Relaxed structures from a DFT study of Nb in place of Hf at the 180° domain wall on (100) in polar orthorhombic (Pca21) HfO2

They can include metastable forms and reference structures, such as a clean host or a free molecule. Learned potentials proposed many of the starting structures, and made any amorphous part.

The defect with the wall at one place (Hf63NbO128, charge +1), relaxed in r2SCAN+rVV10:
192
Lattice="5.0433 5.0175 0 -5.0433 5.0175 0 0.0001 -0.3324 41.897" pbc="T T T"
O -1.274 3.878 0.12
O 3.769 3.878 0.12
O -3.836 6.071 0.49
O 1.207 6.071 0.49
Hf -0.189 2.421 1.145
Hf -0.189 7.439 1.145
Hf -2.674 4.747 1.474
Hf 2.369 4.747 1.474
O -1.02 5.843 2.099
O 4.023 5.843 2.099
O 1.086 3.403 2.497
O 1.086 8.421 2.497
O -1.438 3.422 2.733
O -1.438 8.44 2.733
O -3.464 5.79 3.2
O 1.579 5.79 3.2
Hf -0.193 4.798 3.759
Hf 4.85 4.798 3.759
Hf 2.338 2.432 4.091
Hf 2.338 7.45 4.091
O -0.904 1.456 4.661
O -0.904 6.473 4.662
O 1.082 3.816 5.135
O 1.082 8.834 5.135
O -1.444 3.824 5.338
O 3.599 3.824 5.338
O -3.417 6.485 5.852
O 1.626 6.485 5.852
Hf -0.183 2.47 6.376
Hf -0.183 7.488 6.375
Hf -2.701 4.8 6.709
Hf 2.342 4.8 6.709
O -0.888 5.798 7.256
O 4.155 5.798 7.256
O 1.08 3.45 7.771
O 1.08 8.468 7.771
O -1.439 3.444 7.954
O -1.439 8.462 7.954
O -3.399 5.803 8.481
O 1.645 5.803 8.482
Hf -0.184 4.829 8.987
Hf 4.86 4.829 8.987
Hf 2.338 2.489 9.326
Hf 2.338 7.506 9.326
O -0.876 1.511 9.871
O -0.876 6.528 9.871
O -3.962 3.865 10.393
O 1.081 3.865 10.394
O -1.443 3.872 10.568
O 3.6 3.871 10.569
O -3.4 6.541 11.106
O 1.643 6.54 11.106
Hf -0.181 2.509 11.6
Hf -0.181 7.527 11.6
Hf -2.705 4.84 11.939
Hf 2.339 4.839 11.939
O -0.882 0.817 12.487
O -0.883 5.836 12.489
O 1.075 3.488 13.016
O 1.074 8.506 13.014
O -1.443 3.482 13.188
O 3.601 3.484 13.192
O -3.398 5.839 13.724
O 1.644 5.839 13.723
Hf -0.186 4.868 14.213
Hf 4.857 4.869 14.214
Hf 2.332 2.529 14.555
Hf 2.33 7.546 14.552
O -0.884 1.547 15.111
O -0.882 6.563 15.116
O -3.968 3.903 15.628
O 1.077 3.907 15.633
O -1.446 3.913 15.807
O 3.597 3.908 15.818
O 1.631 1.562 16.339
O 1.631 6.579 16.341
Hf -0.188 2.55 16.827
Hf -0.186 7.565 16.834
Hf -2.716 4.877 17.16
Hf 2.33 4.879 17.171
O -0.9 0.874 17.738
O -0.913 5.895 17.755
O 1.064 8.554 18.241
O 1.061 3.531 18.253
O -1.454 3.524 18.437
O 3.59 3.548 18.465
O -3.428 5.888 18.932
O 1.611 5.891 18.939
Hf -0.19 4.912 19.453
Hf 4.854 4.934 19.451
Hf 2.314 2.553 19.79
Hf 2.306 7.58 19.776
O -1.001 1.532 20.403
O -0.909 6.62 20.389
O -3.986 3.912 20.849
O 1.099 3.942 20.853
O -1.44 3.961 21.047
O 3.632 3.898 21.132
O 1.492 1.503 21.471
O 1.404 6.557 21.521
Hf -0.175 2.605 22.084
Nb -0.201 7.612 22.081
Hf -2.752 4.894 22.395
Hf 2.297 4.928 22.449
O -1.257 6.314 22.977
O -1.313 1.262 23.074
O 1.173 8.432 23.383
O 1.228 3.44 23.457
O -1.294 3.748 23.663
O 3.784 3.7 23.658
O -3.672 5.87 24.04
O 1.331 5.893 24.067
Hf -2.328 2.257 24.726
Hf -2.344 7.293 24.742
Hf 0.148 9.615 25.049
Hf 0.153 4.577 25.062
O -1.484 5.697 25.625
O 3.545 5.682 25.648
O 1.433 8.264 26.026
O 1.442 3.229 26.063
O -1.082 3.263 26.283
O -1.081 8.29 26.282
O -4.095 5.637 26.731
O 0.949 5.625 26.746
Hf -2.327 4.638 27.338
Hf 2.721 4.636 27.354
Hf 0.186 2.268 27.684
Hf 0.184 7.282 27.669
O -1.62 6.317 28.197
O 3.43 6.315 28.208
O -3.599 3.656 28.672
O 1.443 3.658 28.691
O -1.074 3.66 28.888
O -1.071 8.673 28.891
O 0.905 1.298 29.39
O 0.899 6.321 29.391
Hf -2.337 2.316 29.962
Hf -2.334 7.331 29.965
Hf -4.866 4.644 30.297
Hf 0.18 4.644 30.297
O -1.634 5.635 30.799
O 3.409 5.636 30.799
O 1.44 3.284 31.321
O 1.439 8.304 31.317
O -1.084 3.29 31.508
O -1.084 8.307 31.509
O 0.88 0.63 32.02
O 0.881 5.648 32.019
Hf -2.339 4.667 32.576
Hf 2.704 4.667 32.577
Hf 0.18 2.324 32.913
Hf 0.18 7.341 32.914
O -1.643 6.366 33.418
O 3.4 6.366 33.419
O -3.608 3.707 33.939
O 1.435 3.708 33.94
O -1.083 3.703 34.129
O 3.96 3.702 34.129
O 0.888 1.353 34.639
O 0.888 6.371 34.639
Hf -2.345 2.354 35.194
Hf -2.345 7.371 35.194
Hf -4.864 4.684 35.526
Hf 0.179 4.684 35.526
O -1.628 5.687 36.046
O 3.415 5.687 36.046
O -3.603 3.33 36.558
O 1.44 3.33 36.558
O -1.086 3.339 36.764
O -1.086 8.356 36.764
O 0.901 0.682 37.235
O 0.902 5.7 37.235
Hf -2.342 4.722 37.812
Hf 2.701 4.722 37.811
Hf 0.189 2.355 38.143
Hf 0.189 7.372 38.143
O -1.583 1.364 38.698
O -1.583 6.381 38.698
O -3.61 3.732 39.164
O 1.434 3.732 39.165
O -1.09 3.751 39.401
O 3.953 3.751 39.401
O 1.017 1.31 39.798
O 1.016 6.328 39.798
Hf -2.374 2.408 40.428
Hf 2.669 2.408 40.429
Hf -4.859 4.733 40.758
Hf 0.185 4.734 40.758
O -1.21 1.084 41.407
O -1.21 6.101 41.407
O 1.27 3.276 41.778
O 1.27 8.294 41.778

The defect with the wall at one place (Hf63NbO128, charge +1), relaxed in r2SCAN+rVV10:
192
Lattice="5.0433 5.0175 0 -5.0433 5.0175 0 0.0001 -0.3324 41.897" pbc="T T T"
O -1.272 3.874 0.117
O 3.772 3.874 0.117
O -3.833 6.059 0.501
O 1.21 6.059 0.501
Hf -0.204 2.392 1.141
Hf -0.204 7.41 1.141
Hf -2.684 4.708 1.477
Hf 2.359 4.708 1.478
O -1.021 5.798 2.098
O 4.023 5.797 2.098
O 1.082 3.343 2.498
O 1.082 8.361 2.498
O -1.448 3.368 2.728
O -1.448 8.386 2.728
O -3.47 5.721 3.207
O 1.573 5.721 3.207
Hf -0.195 4.722 3.758
Hf -0.195 9.74 3.758
Hf 2.338 2.359 4.091
Hf 2.338 7.376 4.091
O -0.912 1.37 4.661
O -0.912 6.387 4.661
O 1.075 3.722 5.136
O 1.075 8.74 5.136
O -1.445 3.73 5.338
O 3.598 3.73 5.338
O -3.415 6.385 5.851
O 1.628 6.385 5.851
Hf -0.188 2.357 6.376
Hf -0.188 7.374 6.376
Hf -2.706 4.692 6.708
Hf 2.337 4.692 6.708
O -0.884 5.674 7.256
O 4.16 5.674 7.256
O 1.082 3.32 7.77
O 1.082 8.337 7.77
O -1.443 3.313 7.951
O -1.443 8.331 7.951
O -3.403 5.665 8.482
O 1.64 5.665 8.482
Hf -0.182 4.677 8.986
Hf -0.181 9.695 8.986
Hf 2.34 2.344 9.325
Hf 2.34 7.362 9.325
O -0.88 1.352 9.869
O -0.88 6.369 9.869
O 1.078 3.699 10.395
O 1.078 8.716 10.394
O -1.441 3.705 10.568
O 3.603 3.704 10.569
O -3.394 6.366 11.105
O 1.648 6.366 11.105
Hf -0.183 2.322 11.599
Hf -0.183 7.339 11.599
Hf -2.707 4.659 11.939
Hf 2.337 4.659 11.939
O -0.875 5.639 12.489
O 4.17 5.638 12.488
O 1.08 3.284 13.015
O 1.08 8.302 13.013
O -1.444 3.278 13.185
O -1.443 8.296 13.188
O -3.398 5.627 13.726
O 1.645 5.627 13.725
Hf -0.181 4.643 14.212
Hf -0.181 9.661 14.213
Hf 2.338 2.312 14.554
Hf 2.336 7.33 14.55
O -0.884 1.316 15.106
O -0.881 6.332 15.112
O 1.076 3.666 15.636
O 1.074 8.681 15.631
O -1.442 3.673 15.805
O 3.601 3.668 15.815
O -3.399 6.333 16.342
O 1.643 6.333 16.343
Hf -0.188 2.288 16.824
Hf -0.186 7.302 16.832
Hf -2.712 4.624 17.163
Hf 2.333 4.628 17.171
O -0.894 5.617 17.75
O 4.164 5.611 17.73
O 1.074 8.273 18.243
O 1.073 3.249 18.253
O -1.449 3.239 18.425
O -1.448 8.28 18.451
O -3.414 5.595 18.953
O 1.625 5.597 18.953
Hf -0.182 4.596 19.448
Hf -0.182 9.64 19.447
Hf 2.324 2.274 19.785
Hf 2.312 7.298 19.777
O -0.969 1.234 20.38
O -0.862 6.32 20.37
O 1.091 3.633 20.856
O 1.05 8.632 20.859
O -1.443 3.636 21.044
O 3.626 3.556 21.122
O -3.455 6.265 21.512
O 1.515 6.299 21.557
Hf -0.199 2.234 22.087
Nb -0.227 7.235 22.081
Hf -2.761 4.576 22.392
Hf 2.303 4.604 22.438
O -0.919 5.679 22.921
O 4.062 5.615 23.006
O 1.024 8.189 23.384
O 1.069 3.207 23.457
O -1.468 3.271 23.674
O -1.439 8.195 23.655
O -3.538 5.599 24.056
O 1.509 5.613 24.09
Hf -0.164 9.543 24.718
Hf -0.132 4.522 24.757
Hf 2.319 2.189 25.049
Hf 2.352 7.211 25.048
O -1.319 5.853 25.65
O 3.741 5.86 25.69
O -3.796 3.646 26.025
O 1.241 3.651 26.064
O -1.249 3.393 26.297
O -1.26 8.411 26.277
O 1.306 1.187 26.641
O 1.31 6.205 26.645
Hf -2.339 4.843 27.34
Hf 2.709 4.843 27.348
Hf 0.152 2.51 27.679
Hf 0.152 7.531 27.66
O -1.509 6.446 28.248
O -1.509 1.427 28.265
O -3.612 3.866 28.654
O 1.433 3.866 28.671
O -1.086 3.842 28.905
O 3.96 3.841 28.898
O 0.949 1.47 29.354
O 0.94 6.493 29.352
Hf -2.332 2.474 29.96
Hf 2.717 2.475 29.959
Hf -4.864 4.838 30.289
Hf 0.182 4.839 30.29
O -1.617 5.814 30.822
O 3.426 5.814 30.824
O -3.606 3.454 31.298
O 1.439 3.451 31.302
O -1.078 3.454 31.512
O -1.078 8.471 31.51
O 0.9 0.793 32.007
O 0.902 5.812 32.006
Hf -2.339 4.802 32.576
Hf 2.705 4.801 32.577
Hf 0.178 2.467 32.909
Hf 0.178 7.484 32.91
O -1.63 1.474 33.424
O -1.63 6.492 33.423
O -3.606 3.828 33.934
O 1.437 3.828 33.935
O -1.087 3.823 34.132
O 3.957 3.822 34.132
O 0.89 1.464 34.633
O 0.889 6.482 34.632
Hf -2.339 2.451 35.193
Hf 2.704 2.451 35.193
Hf -4.859 4.789 35.523
Hf 0.185 4.789 35.523
O -1.627 5.78 36.048
O 3.417 5.78 36.048
O -3.602 3.417 36.555
O 1.441 3.416 36.555
O -1.079 3.423 36.763
O -1.079 8.441 36.763
O 0.912 0.76 37.233
O 0.912 5.778 37.233
Hf -2.341 4.785 37.811
Hf 2.702 4.785 37.811
Hf 0.191 2.421 38.142
Hf 0.191 7.439 38.142
O -1.575 1.423 38.691
O -1.575 6.441 38.691
O -3.599 3.775 39.168
O 1.444 3.776 39.168
O -1.086 3.801 39.4
O 3.957 3.801 39.4
O 1.018 1.345 39.797
O 1.018 6.363 39.797
Hf -2.363 2.436 40.423
Hf 2.68 2.436 40.424
Hf -4.843 4.753 40.76
Hf 0.2 4.753 40.76
O -1.213 1.086 41.395
O -1.214 6.104 41.395
O 1.268 3.27 41.78
O 1.268 8.288 41.78

The defect with the wall at one place (Hf63NbO128, charge +1), relaxed in r2SCAN+rVV10:
192
Lattice="5.0433 5.0175 0 -5.0433 5.0175 0 0.0001 -0.3324 41.897" pbc="T T T"
O -1.274 3.882 0.12
O 3.769 3.882 0.12
O -3.835 6.076 0.489
O 1.208 6.076 0.489
Hf -0.189 2.425 1.144
Hf -0.189 7.443 1.144
Hf -2.673 4.752 1.473
Hf 2.37 4.752 1.473
O -1.019 5.847 2.099
O 4.024 5.847 2.099
O 1.087 3.407 2.496
O 1.087 8.425 2.496
O -1.437 3.426 2.733
O -1.437 8.444 2.733
O -3.463 5.795 3.199
O 1.58 5.795 3.199
Hf -0.192 4.802 3.759
Hf 4.851 4.802 3.759
Hf 2.34 2.436 4.09
Hf 2.34 7.454 4.09
O -0.903 1.459 4.661
O -0.903 6.477 4.661
O 1.084 3.82 5.134
O 1.083 8.837 5.134
O -1.443 3.828 5.338
O 3.601 3.828 5.338
O -3.415 6.488 5.851
O 1.628 6.488 5.852
Hf -0.182 2.474 6.376
Hf -0.182 7.491 6.375
Hf -2.699 4.803 6.708
Hf 2.344 4.803 6.709
O -0.886 5.8 7.256
O 4.158 5.8 7.256
O 1.082 3.453 7.771
O 1.082 8.47 7.771
O -1.437 3.447 7.954
O -1.437 8.464 7.954
O -3.397 5.806 8.482
O 1.647 5.806 8.482
Hf -0.182 4.831 8.987
Hf 4.862 4.831 8.987
Hf 2.34 2.491 9.326
Hf 2.34 7.509 9.326
O -0.873 1.514 9.871
O -0.873 6.531 9.871
O -3.96 3.868 10.394
O 1.083 3.868 10.394
O -1.441 3.874 10.568
O 3.602 3.873 10.569
O -3.397 6.543 11.107
O 1.646 6.542 11.107
Hf -0.18 2.511 11.6
Hf -0.179 7.529 11.6
Hf -2.703 4.842 11.939
Hf 2.341 4.841 11.94
O -0.878 0.818 12.487
O -0.879 5.837 12.488
O 1.077 3.489 13.017
O 1.076 8.508 13.015
O -1.441 3.483 13.187
O 3.602 3.483 13.19
O -3.394 5.839 13.727
O 1.649 5.84 13.726
Hf -0.184 4.869 14.213
Hf 4.859 4.869 14.214
Hf 2.335 2.531 14.556
Hf 2.333 7.549 14.552
O -0.878 1.552 15.107
O -0.875 6.567 15.113
O -3.966 3.905 15.632
O 1.078 3.908 15.636
O -1.446 3.917 15.802
O 3.598 3.911 15.81
O 1.642 1.566 16.347
O 1.641 6.583 16.347
Hf -0.187 2.55 16.825
Hf -0.185 7.566 16.831
Hf -2.711 4.877 17.165
Hf 2.335 4.881 17.17
O -0.882 0.86 17.724
O -0.897 5.887 17.747
O 1.068 8.55 18.248
O 1.066 3.527 18.257
O -1.451 3.517 18.422
O 3.593 3.538 18.445
O -3.405 5.875 18.962
O 1.636 5.879 18.958
Hf -0.187 4.896 19.446
Hf 4.853 4.92 19.445
Hf -2.732 2.57 19.781
Hf 2.322 2.565 19.786
O -0.945 1.559 20.365
O -0.843 6.638 20.366
O -3.994 3.929 20.866
O 1.092 3.95 20.857
O -1.448 3.962 21.03
O 3.623 3.884 21.096
O 1.607 1.584 21.538
O 1.537 6.634 21.579
Hf -0.194 2.589 22.082
Nb -0.223 7.591 22.077
Hf -2.755 4.897 22.389
Hf 2.313 4.925 22.43
O -0.872 6.01 22.906
O -0.932 0.919 22.963
O 1.021 8.53 23.398
O 1.063 3.555 23.465
O 3.603 3.539 23.626
O -1.467 3.633 23.655
O -3.428 5.895 24.113
O 1.622 5.907 24.143
Hf -0.176 4.937 24.747
Hf 4.842 4.944 24.712
Hf -2.706 2.568 25.047
Hf 2.313 2.561 25.044
O -0.941 1.594 25.582
O -0.955 6.601 25.568
O -3.961 3.944 26.029
O 1.076 3.95 26.064
O -1.435 3.964 26.301
O 3.598 3.971 26.273
O 1.492 1.522 26.671
O 1.492 6.544 26.675
Hf -0.153 7.654 27.33
Hf -0.15 2.629 27.352
Hf -2.711 4.956 27.666
Hf 2.329 4.957 27.672
O -1.322 1.304 28.287
O -1.319 6.326 28.278
O 1.247 3.496 28.671
O 1.243 8.515 28.657
O -1.255 3.763 28.913
O 3.789 3.765 28.9
O -3.737 5.965 29.262
O 1.305 5.962 29.265
Hf -2.341 2.311 29.958
Hf -2.336 7.329 29.954
Hf -4.894 4.641 30.281
Hf 0.151 4.638 30.287
O -1.508 5.729 30.876
O 3.535 5.729 30.877
O 1.431 3.287 31.282
O 1.429 8.308 31.278
O -1.089 3.314 31.525
O -1.087 8.332 31.52
O -4.1 5.682 31.97
O 0.945 5.683 31.972
Hf -2.333 4.685 32.573
Hf 2.712 4.683 32.573
Hf 0.179 2.316 32.903
Hf 0.179 7.333 32.902
O -1.614 6.356 33.446
O 3.429 6.355 33.447
O -3.609 3.703 33.914
O 1.434 3.704 33.916
O -1.083 3.702 34.136
O 3.961 3.702 34.134
O 0.908 1.343 34.619
O 0.907 6.361 34.619
Hf -2.343 2.359 35.194
Hf -2.343 7.376 35.194
Hf -4.866 4.69 35.52
Hf 0.177 4.69 35.52
O -1.618 5.699 36.054
O 3.426 5.698 36.054
O -3.607 3.34 36.547
O 1.436 3.339 36.547
O -1.089 3.346 36.768
O -1.088 8.364 36.767
O 0.908 0.694 37.227
O 0.909 5.711 37.227
Hf -2.343 4.729 37.811
Hf 2.7 4.729 37.811
Hf 0.187 2.359 38.14
Hf 0.188 7.377 38.14
O -1.579 1.367 38.701
O -1.579 6.385 38.7
O -3.611 3.734 39.159
O 1.432 3.734 39.159
O -1.092 3.756 39.403
O 3.952 3.755 39.403
O 1.019 1.312 39.794
O 1.018 6.33 39.794
Hf -2.374 2.412 40.428
Hf 2.669 2.412 40.428
Hf -4.859 4.738 40.756
Hf 0.184 4.738 40.756
O -1.21 1.088 41.407
O -1.21 6.106 41.407
O 1.27 3.281 41.776
O 1.27 8.299 41.776
